Relaxed structures from a DFT study of the aqueous cleavage of the Ge-O bond of GeF3-OSiH3 (a cluster model of SiGe's oxide) by acid hydrolysis with H3O⁺; 3 further explicit waters

They can include metastable forms and fragments. Learned potentials proposed many of the starting structures.

The reactants' complex (3 F, 1 Ge, 12 H, 5 O and 1 Si atoms, charge +1, singlet), relaxed in B3LYP-D4 in a continuum of water:
22
pbc="F F F"
F 0.229 -2.302 0.383
Ge -0.438 -1.623 -1.063
F 0.903 -1.113 -2.025
F -1.19 -2.929 -1.908
O -1.492 -0.298 -0.774
Si -2.914 0.043 0.067
O 0.059 2.162 -1.18
O -0.231 -0.018 2.304
O 1.429 1.251 0.798
O 3.123 -0.474 -0.089
H -4.023 -0.001 -0.909
H -2.744 1.401 0.619
H -3.105 -0.969 1.125
H 0.905 1.624 0
H -0.557 1.431 -1.373
H 0.583 2.276 -1.989
H -0.06 0.104 3.252
H -0.139 -0.973 2.149
H 0.776 0.749 1.405
H 2.112 0.578 0.442
H 2.783 -0.825 -0.93
H 3.991 -0.094 -0.303

The products' complex (3 F, 1 Ge, 12 H, 5 O and 1 Si atoms, charge +1, singlet), relaxed in B3LYP-D4 in a continuum of water:
22
pbc="F F F"
F -1.674 -2.395 -1.28
Ge -0.114 -1.549 -1.042
F 0.794 -3.068 -0.827
F 1.328 -0.523 -0.839
O 0.113 0.858 1.878
Si 1.252 1.183 3.059
O -0.29 2.287 -0.368
O -1.06 0.095 -1.523
O 0.295 -1.684 -2.993
O -0.488 -1.371 0.839
H 0.889 2.427 3.777
H 2.597 1.333 2.454
H 1.216 0.02 3.97
H -0.008 1.49 1.121
H 0.502 2.687 -0.765
H -0.958 2.992 -0.343
H -0.762 0.969 -1.091
H -2.031 0.039 -1.471
H -0.241 -1.119 -3.581
H 0.28 -2.584 -3.369
H -0.246 -0.47 1.291
H -1.392 -1.617 1.104
